Relaxed structures: Fm-3m Ca(110) on Pnnm RuSb2(110)

4 cells of Ca(110) on 3 of RuSb2(110), with [1-11] along [1-11]; the film is strained by −0.2% and −1.2% in the plane and +0.5% along its normal. The learned potential PET-MAD placed the film on the substrate, for up to three pairs of terminations. DFT then relaxed up to 6 Å on each side of the interface, with the rest of the substrate held and the rest of the film rigid, and the same atoms of each slab alone.

The interface (Ca24Ru30Sb60), relaxed in r2SCAN+rVV10:
114
Lattice="3.2012 8.9645 0 -9.6037 0 0 0 0 44.8" pbc="T T F"
Sb -6.402 3.891 6.52
Sb -3.2 3.891 6.52
Sb 0.001 3.891 6.52
Sb -4.799 8.887 7.463
Sb -1.598 8.887 7.463
Sb 1.603 8.887 7.463
Ru -8.003 2.451 8.149
Ru -4.802 2.451 8.149
Ru -1.601 2.451 8.149
Ru -6.402 6.933 8.236
Ru -3.201 6.933 8.236
Ru 0 6.933 8.236
Sb -4.798 4.994 9.046
Sb -1.597 4.994 9.046
Sb 1.604 4.994 9.046
Sb -6.401 1.89 10.21
Sb -3.199 1.89 10.21
Sb 0.002 1.89 10.21
Sb -6.402 8.002 10.608
Sb -3.201 8.002 10.608
Sb 0 8.002 10.608
Sb -4.802 4.89 11.876
Sb -1.601 4.89 11.876
Sb 1.601 4.89 11.876
Ru -6.403 2.922 12.661
Ru -3.201 2.922 12.661
Ru 0 2.922 12.661
Ru -4.802 7.405 12.661
Ru -1.601 7.405 12.661
Ru 1.601 7.405 12.661
Sb -8.003 0.955 13.447
Sb -4.802 0.955 13.447
Sb -1.601 0.955 13.447
Sb -6.402 6.853 14.707
Sb -3.201 6.853 14.707
Sb 0 6.853 14.707
Sb -6.403 3.994 15.068
Sb -3.201 3.994 15.068
Sb 0 3.994 15.068
Sb -8.003 0.928 16.328
Sb -4.802 0.928 16.328
Sb -1.601 0.928 16.328
Ru -8.003 3.442 17.113
Ru -4.802 3.442 17.113
Ru -1.601 3.442 17.113
Ru -6.403 7.925 17.113
Ru -3.201 7.925 17.113
Ru 0 7.925 17.113
Sb -4.802 5.957 17.899
Sb -1.601 5.957 17.899
Sb 1.601 5.957 17.899
Sb -6.403 2.891 19.159
Sb -3.201 2.891 19.159
Sb 0 2.891 19.159
Sb -6.403 0.032 19.52
Sb -3.201 0.032 19.52
Sb 0 0.032 19.52
Sb -4.802 5.93 20.78
Sb -1.601 5.93 20.78
Sb 1.601 5.93 20.78
Ru -6.403 3.962 21.566
Ru -3.201 3.962 21.566
Ru 0 3.962 21.566
Ru -4.802 8.445 21.566
Ru -1.601 8.445 21.566
Ru 1.601 8.445 21.566
Sb -8.003 1.994 22.351
Sb -4.802 1.994 22.351
Sb -1.601 1.994 22.351
Sb -3.193 7.787 23.536
Sb -0.004 7.813 23.571
Sb -6.422 7.927 23.636
Sb -3.176 4.943 24.002
Sb -6.412 5.019 23.979
Sb -0.014 4.947 24.063
Sb -4.782 1.966 25.167
Sb -1.566 1.971 25.245
Sb -7.977 1.886 25.263
Ru -3.025 8.894 25.848
Ru -0.023 8.911 25.878
Ru -7.898 4.425 25.971
Ru -4.817 4.448 26.057
Ru -1.703 4.49 26.064
Ru 3.122 8.963 26.113
Sb -4.761 7.033 26.345
Sb 1.492 6.929 26.765
Sb -1.512 7.033 26.981
Ca -3.214 1.947 27.884
Sb -6.472 3.353 28.019
Sb -3.269 4.855 28.247
Ca 0.02 4.122 28.359
Ca -6.71 0.096 28.536
Sb -0.236 0.828 28.939
Ca -6.15 6.352 28.921
Ca 0.525 8.053 29.742
Ca -7.805 2.261 30.803
Ca -4.839 3.861 30.831
Ca -2.264 6.255 30.772
Ca -1.621 2.318 31.741
Ca -5.441 7.788 32.292
Ca 1.128 5.348 32.505
Ca -5.082 0.585 32.587
Ca -8.464 1.84 34.534
Ca -5.263 4.081 34.534
Ca -2.062 6.323 34.534
Ca 1.14 8.564 34.534
Ca -5.262 0.715 36.459
Ca -2.06 2.956 36.459
Ca 1.141 5.197 36.459
Ca -5.262 7.438 36.459
Ca -8.464 1.83 38.352
Ca -5.263 4.071 38.352
Ca -2.062 6.312 38.352
Ca 1.14 8.553 38.352

The strained slab of Fm-3m Ca(110) alone (Ca24), relaxed in r2SCAN+rVV10:
24
Lattice="3.2012 8.9645 0 -9.6037 0 0 0 0 23.04" pbc="T T F"
Ca -5.293 0.757 6.705
Ca -2.088 2.997 6.714
Ca 1.108 5.246 6.717
Ca -5.296 7.487 6.718
Ca -8.495 1.883 8.608
Ca -5.292 4.121 8.607
Ca -2.098 6.365 8.608
Ca 1.104 8.607 8.61
Ca -5.302 0.764 10.527
Ca -2.098 3.007 10.53
Ca 1.103 5.247 10.526
Ca -5.303 7.485 10.531
Ca -8.506 1.884 12.518
Ca -5.305 4.125 12.518
Ca -2.104 6.366 12.518
Ca 1.098 8.607 12.518
Ca -5.303 0.758 14.443
Ca -2.102 2.999 14.443
Ca 1.099 5.241 14.443
Ca -5.303 7.482 14.443
Ca -8.506 1.874 16.335
Ca -5.305 4.115 16.335
Ca -2.104 6.356 16.335
Ca 1.098 8.597 16.335
